Relaxed surfaces of TmMoO4Br (C2/m)

Miller indices refer to the conventional cell with roughly a = 10.2 Å, b = 7.2 Å, c = 7.0 Å, beta = 107.0°. A slab's termination, or an adsorbate's site, needn't be the most stable one. Unless it was free, the lattice is the bulk crystal's, which may come from another functional.

A (001) slab with CO added as an adsorbate (4 Br, 1 C, 4 Mo, 17 O and 4 Tm atoms), relaxed in r2SCAN with the first 21 atoms held:
30
Lattice="6.2765 0 0 -2.2662 5.8531 0 0 0 28.764" pbc="T T F"
O 4.472 1.236 6.546
Br -0.979 4.971 8.104
Mo 4.33 1.334 8.212
O 2.885 2.324 8.587
O -0.367 1.903 8.945
O 2.103 5.508 8.945
Tm 1.162 3.504 9.308
Tm 6.132 0.099 10.542
O 1.424 1.683 10.935
O 2.955 3.918 10.935
O 4.327 1.336 11.129
Br -0.183 4.426 11.519
Mo 2.952 2.278 11.664
O 6.085 0.131 12.863
O 2.905 2.31 13.401
Mo 6.038 0.163 14.6
Br 0.631 3.868 14.745
O 4.663 1.105 15.135
O 1.29 0.758 15.329
O 3.769 4.376 15.329
Tm 2.858 2.342 15.722
Tm -0.72 4.792 16.992
O 3.08 0.529 17.331
O 4.624 2.789 17.332
O 6.072 0.139 17.619
Mo 4.649 1.114 18.05
Br 1.495 3.27 18.148
C -0.822 4.87 19.614
O 4.546 1.183 19.729
O -0.892 4.925 20.732

A (001) slab with CO added as an adsorbate (4 Br, 1 C, 4 Mo, 17 O and 4 Tm atoms), relaxed in r2SCAN with the first 21 atoms held:
30
Lattice="6.2765 0 0 -2.2662 5.8531 0 0 0 28.764" pbc="T T F"
O 4.472 1.236 6.546
Br -0.979 4.971 8.104
Mo 4.33 1.334 8.212
O 2.885 2.324 8.587
O -0.367 1.903 8.945
O 2.103 5.508 8.945
Tm 1.162 3.504 9.308
Tm 6.132 0.099 10.542
O 1.424 1.683 10.935
O 2.955 3.918 10.935
O 4.327 1.336 11.129
Br -0.183 4.426 11.519
Mo 2.952 2.278 11.664
O 6.085 0.131 12.863
O 2.905 2.31 13.401
Mo 6.038 0.163 14.6
Br 0.631 3.868 14.745
O 4.663 1.105 15.135
O 1.29 0.758 15.329
O 3.769 4.376 15.329
Tm 2.858 2.342 15.722
Tm -0.715 4.791 16.983
O 3.079 0.531 17.333
O 4.628 2.79 17.333
O 6.078 0.137 17.603
Mo 4.657 1.11 18.044
Br 1.486 3.285 18.13
O -0.908 4.901 19.61
O 4.568 1.173 19.724
C -1.1 5.003 20.72

A (001) slab with H2O added as an adsorbate (4 Br, 2 H, 4 Mo, 17 O and 4 Tm atoms), relaxed in r2SCAN with the first 21 atoms held:
31
Lattice="6.2765 0 0 -2.2662 5.8531 0 0 0 28.764" pbc="T T F"
O 4.472 1.236 6.546
Br -0.979 4.971 8.104
Mo 4.33 1.334 8.212
O 2.885 2.324 8.587
O -0.367 1.903 8.945
O 2.103 5.508 8.945
Tm 1.162 3.504 9.308
Tm 6.132 0.099 10.542
O 1.424 1.683 10.935
O 2.955 3.918 10.935
O 4.327 1.336 11.129
Br -0.183 4.426 11.519
Mo 2.952 2.278 11.664
O 6.085 0.131 12.863
O 2.905 2.31 13.401
Mo 6.038 0.163 14.6
Br 0.631 3.868 14.745
O 4.663 1.105 15.135
O 1.29 0.758 15.329
O 3.769 4.376 15.329
Tm 2.858 2.342 15.722
Tm -0.716 4.805 17.02
O 3.078 0.549 17.34
O 4.639 2.782 17.291
O 6.056 0.147 17.605
Mo 4.65 1.133 18.039
Br 1.529 3.29 18.167
O -0.924 4.769 19.362
O 4.605 1.249 19.729
H -1.803 4.981 19.698
H -0.588 4.021 19.868

A (001) slab (4 Br, 4 Mo, 16 O and 4 Tm atoms), relaxed in HSE06+D4 with the first 21 atoms held:
28
Lattice="6.2765 0 0 -2.2662 5.8531 0 0 0 28.764" pbc="T T F"
O 4.472 1.236 6.546
Br -0.979 4.971 8.104
Mo 4.33 1.334 8.212
O 2.885 2.324 8.587
O -0.367 1.903 8.945
O 2.103 5.508 8.945
Tm 1.162 3.504 9.308
Tm 6.132 0.099 10.542
O 1.424 1.683 10.935
O 2.955 3.918 10.935
O 4.327 1.336 11.129
Br -0.183 4.426 11.519
Mo 2.952 2.278 11.664
O 6.085 0.131 12.863
O 2.905 2.31 13.401
Mo 6.038 0.163 14.6
Br 0.631 3.868 14.745
O 4.663 1.105 15.135
O 1.29 0.758 15.329
O 3.769 4.376 15.329
Tm 2.858 2.342 15.722
Tm -0.716 4.791 16.954
O 3.092 0.536 17.316
O 4.626 2.776 17.316
O 6.095 0.124 17.663
Mo 4.662 1.106 18.034
Br 1.43 3.321 18.141
O 4.523 1.202 19.685

A (001) slab with CO added as an adsorbate (4 Br, 1 C, 4 Mo, 17 O and 4 Tm atoms), relaxed in HSE06+D4 with the first 21 atoms held:
30
Lattice="6.2765 0 0 -2.2662 5.8531 0 0 0 28.764" pbc="T T F"
O 4.472 1.236 6.546
Br -0.979 4.971 8.104
Mo 4.33 1.334 8.212
O 2.885 2.324 8.587
O -0.367 1.903 8.945
O 2.103 5.508 8.945
Tm 1.162 3.504 9.308
Tm 6.132 0.099 10.542
O 1.424 1.683 10.935
O 2.955 3.918 10.935
O 4.327 1.336 11.129
Br -0.183 4.426 11.519
Mo 2.952 2.278 11.664
O 6.085 0.131 12.863
O 2.905 2.31 13.401
Mo 6.038 0.163 14.6
Br 0.631 3.868 14.745
O 4.663 1.105 15.135
O 1.29 0.758 15.329
O 3.769 4.376 15.329
Tm 2.858 2.342 15.722
Tm -0.718 4.791 16.983
O 3.096 0.525 17.319
O 4.636 2.776 17.318
O 6.069 0.141 17.607
Mo 4.656 1.11 18.026
Br 1.489 3.276 18.115
C -0.824 4.871 19.63
O 4.55 1.182 19.692
O -0.9 4.927 20.742

A (001) slab with H2O added as an adsorbate (4 Br, 2 H, 4 Mo, 17 O and 4 Tm atoms), relaxed in HSE06+D4 with the first 21 atoms held:
31
Lattice="6.2765 0 0 -2.2662 5.8531 0 0 0 28.764" pbc="T T F"
O 4.472 1.236 6.546
Br -0.979 4.971 8.104
Mo 4.33 1.334 8.212
O 2.885 2.324 8.587
O -0.367 1.903 8.945
O 2.103 5.508 8.945
Tm 1.162 3.504 9.308
Tm 6.132 0.099 10.542
O 1.424 1.683 10.935
O 2.955 3.918 10.935
O 4.327 1.336 11.129
Br -0.183 4.426 11.519
Mo 2.952 2.278 11.664
O 6.085 0.131 12.863
O 2.905 2.31 13.401
Mo 6.038 0.163 14.6
Br 0.631 3.868 14.745
O 4.663 1.105 15.135
O 1.29 0.758 15.329
O 3.769 4.376 15.329
Tm 2.858 2.342 15.722
Tm -0.716 4.805 17.014
O 3.093 0.545 17.335
O 4.646 2.77 17.289
O 6.051 0.152 17.598
Mo 4.654 1.129 18.022
Br 1.532 3.284 18.149
O -0.92 4.766 19.358
O 4.606 1.243 19.697
H -1.785 4.999 19.708
H -0.586 4.018 19.862
